Relaxed surfaces of MnGeO4 (Cmmm)

Miller indices refer to the conventional cell with roughly a = 6.2 Å, b = 6.2 Å, c = 2.9 Å. A slab's termination, or an adsorbate's site, needn't be the most stable one. Unless it was free, the lattice is the bulk crystal's, which may come from another functional.

A (010) slab (16 Ge, 16 Mn and 64 O atoms), relaxed in r2SCAN:
96
Lattice="6.2161 0 0 0 11.4549 0 0 0 26.0857" pbc="T T F"
O 0 1.432 7.105
O 0 4.296 7.134
O 0 7.159 7.105
O 0 10.023 7.134
Mn 0 0.005 8.21
O 1.948 0.002 8.189
O 4.268 0.002 8.189
Mn 0 2.859 8.21
O 1.948 2.862 8.189
O 4.268 2.862 8.189
Mn 0 5.732 8.21
O 1.948 5.729 8.189
O 4.268 5.729 8.189
Mn 0 8.587 8.21
O 1.948 8.59 8.189
O 4.268 8.59 8.189
Ge 3.108 1.432 8.504
Ge 3.108 4.296 8.503
Ge 3.108 7.159 8.504
Ge 3.108 10.023 8.503
O 0 1.432 9.532
O 0 4.296 9.532
O 0 7.159 9.532
O 0 10.023 9.532
O 3.108 1.432 10.3
O 3.108 4.296 10.298
O 3.108 7.159 10.3
O 3.108 10.023 10.298
Ge 0 1.432 11.367
Ge 0 4.296 11.365
Ge 0 7.159 11.367
Ge 0 10.023 11.365
O 1.213 0.001 11.48
O 5.003 0.001 11.48
O 1.213 2.863 11.48
O 5.003 2.863 11.48
O 1.213 5.728 11.48
O 5.003 5.728 11.48
O 1.213 8.59 11.48
O 5.003 8.59 11.48
Mn 3.108 -0.001 11.553
Mn 3.108 2.864 11.553
Mn 3.108 5.727 11.553
Mn 3.108 8.592 11.553
O 3.108 1.432 12.731
O 3.108 4.296 12.732
O 3.108 7.159 12.731
O 3.108 10.023 12.732
O 0 1.432 13.355
O 0 4.296 13.353
O 0 7.159 13.355
O 0 10.023 13.353
Mn 0 -0.001 14.533
Mn 0 2.864 14.533
Mn 0 5.727 14.533
Mn 0 8.592 14.533
O 1.895 0.001 14.605
O 4.321 0.001 14.605
O 1.895 2.863 14.605
O 4.321 2.863 14.605
O 1.895 5.728 14.605
O 4.321 5.728 14.605
O 1.895 8.59 14.605
O 4.321 8.59 14.605
Ge 3.108 1.432 14.718
Ge 3.108 4.296 14.72
Ge 3.108 7.159 14.718
Ge 3.108 10.023 14.72
O 0 1.432 15.785
O 0 4.296 15.788
O 0 7.159 15.785
O 0 10.023 15.788
O 3.108 1.432 16.554
O 3.108 4.296 16.553
O 3.108 7.159 16.554
O 3.108 10.023 16.553
Ge 0 1.432 17.582
Ge 0 4.296 17.583
Ge 0 7.159 17.582
Ge 0 10.023 17.583
O 1.16 0.002 17.897
Mn 3.108 0.005 17.876
O 5.056 0.002 17.897
O 1.16 2.862 17.897
Mn 3.108 2.859 17.876
O 5.056 2.862 17.897
O 1.16 5.729 17.897
Mn 3.108 5.732 17.876
O 5.056 5.729 17.897
O 1.16 8.59 17.897
Mn 3.108 8.587 17.876
O 5.056 8.59 17.897
O 3.108 1.432 18.981
O 3.108 4.296 18.952
O 3.108 7.159 18.981
O 3.108 10.023 18.952

A (100) slab (16 Ge, 16 Mn and 64 O atoms), relaxed in r2SCAN:
96
Lattice="6.2498 0 0 0 11.4549 0 0 0 26.0148" pbc="T T F"
O 0 2.866 7.088
O 0 5.725 7.088
O 0 8.594 7.088
O 0 11.453 7.088
Ge 0 1.432 8.166
O 1.953 1.432 8.23
O 4.297 1.432 8.23
Ge 0 4.296 8.174
O 1.954 4.296 8.238
O 4.295 4.296 8.238
Ge 0 7.159 8.166
O 1.953 7.159 8.23
O 4.297 7.159 8.23
Ge 0 10.023 8.174
O 1.954 10.023 8.238
O 4.295 10.023 8.238
Mn 3.125 0.003 8.462
Mn 3.125 2.861 8.462
Mn 3.125 5.731 8.462
Mn 3.125 8.588 8.462
O 0 0.002 9.515
O 0 2.862 9.515
O 0 5.729 9.515
O 0 8.589 9.515
O 3.125 0 10.251
O 3.125 2.863 10.251
O 3.125 5.728 10.251
O 3.125 8.591 10.251
Mn 0 0.002 11.349
Mn 0 2.861 11.349
Mn 0 5.73 11.349
Mn 0 8.589 11.349
O 1.228 1.432 11.415
O 5.022 1.432 11.415
O 1.224 4.296 11.413
O 5.025 4.296 11.413
O 1.228 7.159 11.415
O 5.022 7.159 11.415
O 1.224 10.023 11.413
O 5.025 10.023 11.413
Ge 3.125 1.432 11.522
Ge 3.125 4.296 11.519
Ge 3.125 7.159 11.522
Ge 3.125 10.023 11.519
O 3.125 -0.001 12.67
O 3.125 2.865 12.67
O 3.125 5.727 12.67
O 3.125 8.592 12.67
O 0 -0.001 13.345
O 0 2.865 13.345
O 0 5.727 13.345
O 0 8.592 13.345
Ge 0 1.432 14.493
Ge 0 4.296 14.495
Ge 0 7.159 14.493
Ge 0 10.023 14.495
O 1.897 1.432 14.599
O 4.353 1.432 14.599
O 1.901 4.296 14.602
O 4.349 4.296 14.602
O 1.897 7.159 14.599
O 4.353 7.159 14.599
O 1.901 10.023 14.602
O 4.349 10.023 14.602
Mn 3.125 0.002 14.666
Mn 3.125 2.861 14.666
Mn 3.125 5.73 14.666
Mn 3.125 8.589 14.666
O 0 0 15.764
O 0 2.863 15.764
O 0 5.728 15.764
O 0 8.591 15.764
O 3.125 0.002 16.5
O 3.125 2.862 16.5
O 3.125 5.729 16.5
O 3.125 8.589 16.5
Mn 0 0.003 17.553
Mn 0 2.861 17.553
Mn 0 5.731 17.553
Mn 0 8.588 17.553
O 1.172 1.432 17.785
Ge 3.125 1.432 17.849
O 5.078 1.432 17.785
O 1.171 4.296 17.777
Ge 3.125 4.296 17.841
O 5.079 4.296 17.777
O 1.172 7.159 17.785
Ge 3.125 7.159 17.849
O 5.078 7.159 17.785
O 1.171 10.023 17.777
Ge 3.125 10.023 17.841
O 5.079 10.023 17.777
O 3.125 2.866 18.927
O 3.125 5.725 18.927
O 3.125 8.594 18.927
O 3.125 11.453 18.927

A (110) slab (12 Ge, 12 Mn and 48 O atoms), relaxed in r2SCAN with the first 32 atoms held:
72
Lattice="7.2269 0 0 1.8513 6.9858 0 0 0 27.01" pbc="T T F"
O 1.66 0.19 11.055
O 3.929 1.938 11.054
O 6.199 3.683 11.055
O 8.468 5.431 11.054
O 6.408 1.063 11.547
O 1.452 2.81 11.547
O 3.721 4.556 11.547
O 5.991 6.303 11.547
Ge 4.756 0.864 12.402
Ge 7.025 2.61 12.402
Ge 2.068 4.357 12.402
Ge 4.337 6.103 12.402
O 3.103 0.664 13.257
O 5.372 2.41 13.257
O 7.642 4.157 13.257
O 2.684 5.903 13.257
O 0.624 1.537 13.748
O 2.894 3.283 13.75
O 5.163 5.03 13.748
O 7.433 6.776 13.75
Mn 2.283 1.727 14.606
Mn 4.555 3.475 14.606
Mn 6.822 5.22 14.606
Mn 1.867 6.968 14.606
O 1.675 0.171 15.463
O 3.944 1.919 15.461
O 6.214 3.664 15.463
O 8.483 5.412 15.461
O 6.423 1.044 15.955
O 1.466 2.791 15.955
O 3.735 4.537 15.955
O 6.005 6.284 15.955
O 6.246 1.275 7.016
O 1.289 3.021 7.016
O 3.558 4.768 7.016
O 5.828 6.514 7.016
Ge 4.805 0.799 8.004
Ge 7.074 2.546 8.003
Ge 2.117 4.292 8.004
Ge 4.386 6.039 8.003
O 3.021 0.77 8.78
O 5.29 2.516 8.78
O 7.56 4.263 8.78
O 2.602 6.009 8.78
O 0.594 1.576 9.354
O 2.866 3.319 9.355
O 5.133 5.069 9.354
O 7.405 6.812 9.355
Mn 2.275 1.737 10.196
Mn 4.547 3.485 10.196
Mn 6.814 5.23 10.196
Mn 1.859 6.978 10.196
Ge 4.78 0.832 16.81
Ge 7.05 2.578 16.814
Ge 2.092 4.325 16.81
Ge 4.362 6.071 16.814
O 3.076 0.701 17.617
O 5.343 2.445 17.617
O 7.615 4.194 17.617
O 2.655 5.938 17.617
O 0.551 1.632 18.225
O 2.825 3.373 18.218
O 5.09 5.125 18.225
O 7.364 6.866 18.218
Mn 2.331 1.669 18.959
Mn 4.599 3.413 18.959
Mn 6.87 5.162 18.959
Mn 1.911 6.906 18.959
O 1.578 0.298 19.859
O 3.855 2.034 19.867
O 6.117 3.79 19.859
O 8.394 5.527 19.867

A (130) slab (24 Ge, 24 Mn and 96 O atoms, net moment 0.3 μB), relaxed in r2SCAN with the first 64 atoms held:
144
Lattice="11.3801 0 0 -5.615 9.8984 0 0 0 26.6796" pbc="T T F"
O -1.302 2.415 11.091
O 0.14 4.889 11.092
O 1.581 7.364 11.091
O 3.023 9.839 11.092
Ge 1.579 0.738 11.255
Ge 3.02 3.212 11.255
Ge 4.461 5.687 11.255
Ge 5.903 8.161 11.255
O 5.9 1.535 11.419
O 7.342 4.009 11.42
O -2.598 6.484 11.419
O -1.156 8.958 11.42
O 11.25 0.075 11.638
O 1.312 2.55 11.638
O 2.753 5.024 11.638
O 4.194 7.5 11.638
Mn 9.692 0.984 12.243
Mn -0.248 3.457 12.243
Mn 1.195 5.934 12.243
Mn 2.635 8.406 12.243
O 8.133 1.891 12.848
O -1.806 4.366 12.848
O -0.365 6.84 12.848
O 1.077 9.315 12.848
O 2.103 0.432 13.066
O 3.545 2.906 13.067
O 4.986 5.381 13.066
O 6.427 7.856 13.067
Ge 6.425 1.229 13.231
Ge 7.866 3.704 13.231
Ge -2.073 6.178 13.231
Ge -0.632 8.653 13.231
O -0.634 2.026 13.396
O 0.807 4.501 13.394
O 2.249 6.976 13.396
O 3.689 9.45 13.394
O 4.717 0.567 13.614
O 6.157 3.041 13.614
O 7.599 5.517 13.614
O -2.34 7.991 13.614
Mn 3.157 1.474 14.218
Mn 4.599 3.951 14.218
Mn 6.039 6.423 14.218
Mn -3.898 8.9 14.218
O 1.599 2.383 14.823
O 3.04 4.857 14.823
O 4.481 7.333 14.823
O -5.458 9.807 14.823
O 6.949 0.924 15.043
O 8.39 3.398 15.041
O -1.548 5.873 15.043
O -0.107 8.348 15.041
Ge -0.11 1.721 15.206
Ge 1.332 4.196 15.206
Ge 2.773 6.67 15.206
Ge 4.214 9.145 15.206
O 2.771 0.043 15.371
O 4.211 2.518 15.369
O 5.653 4.993 15.371
O 7.094 7.467 15.369
O 9.562 1.059 15.589
O -0.376 3.534 15.589
O 1.064 6.008 15.589
O 2.506 8.483 15.589
O 0.602 1.29 7.192
O 2.065 3.769 7.172
O 3.499 6.263 7.192
O 4.916 8.736 7.185
Mn 11.32 0.034 8.284
Mn 1.402 2.499 8.275
Mn 2.842 4.971 8.275
Mn 4.264 7.459 8.284
O 9.74 0.955 8.7
O -0.209 3.434 8.697
O 1.234 5.911 8.697
O 2.684 8.379 8.7
O 5.184 1.952 9.15
O 6.632 4.422 9.171
O -3.318 6.904 9.15
O -1.865 9.372 9.171
Ge 8.117 0.243 9.398
Ge 9.557 2.725 9.397
Ge -0.382 5.194 9.395
Ge 1.054 7.665 9.397
O 1.047 1.043 9.479
O 7.837 2.064 9.45
O 2.486 3.523 9.481
O -2.109 4.546 9.459
O 3.934 5.999 9.479
O -0.671 7.015 9.459
O 5.359 8.478 9.486
O 0.78 9.488 9.45
Mn 4.773 0.538 10.214
Mn 6.211 3.007 10.214
Mn 7.656 5.488 10.214
Mn -2.287 7.955 10.214
O 3.271 1.411 10.92
O 4.711 3.882 10.92
O 6.153 6.361 10.921
O -3.788 8.831 10.921
Mn 8.031 1.953 16.183
Mn -1.91 4.425 16.183
Mn -0.467 6.902 16.183
Mn 0.973 9.374 16.183
O 5.041 0.377 16.921
O 6.483 2.853 16.921
O 7.924 5.326 16.921
O -2.015 7.802 16.921
O 0.431 1.406 16.978
O 1.867 3.884 16.977
O 3.314 6.355 16.978
O 4.75 8.833 16.977
Ge 4.7 2.233 17.077
Ge 6.139 4.71 17.08
Ge -3.797 7.183 17.077
Ge -2.359 9.659 17.08
O 7.629 0.528 17.332
O 9.073 3.001 17.334
O -0.868 5.477 17.332
O 0.576 7.95 17.334
O 3.149 1.482 17.73
O 4.589 3.953 17.73
O 6.032 6.431 17.73
O -3.909 8.903 17.73
Mn 1.454 2.471 18.257
Mn 2.892 4.94 18.257
Mn 4.336 7.421 18.258
Mn -5.606 9.889 18.258
O 9.865 0.879 18.907
O -0.07 3.358 18.907
O 1.368 5.828 18.907
O 2.812 8.308 18.907
Ge 8.056 0.279 19.12
Ge 9.5 2.752 19.122
Ge -0.441 5.228 19.12
Ge 1.002 7.701 19.122
O 1.061 1.039 19.27
O 2.517 3.505 19.287
O 3.943 5.988 19.27
O 5.4 8.454 19.287
O 7.958 1.994 19.726
O -1.981 4.467 19.726
O -0.539 6.943 19.726
O 0.901 9.416 19.726
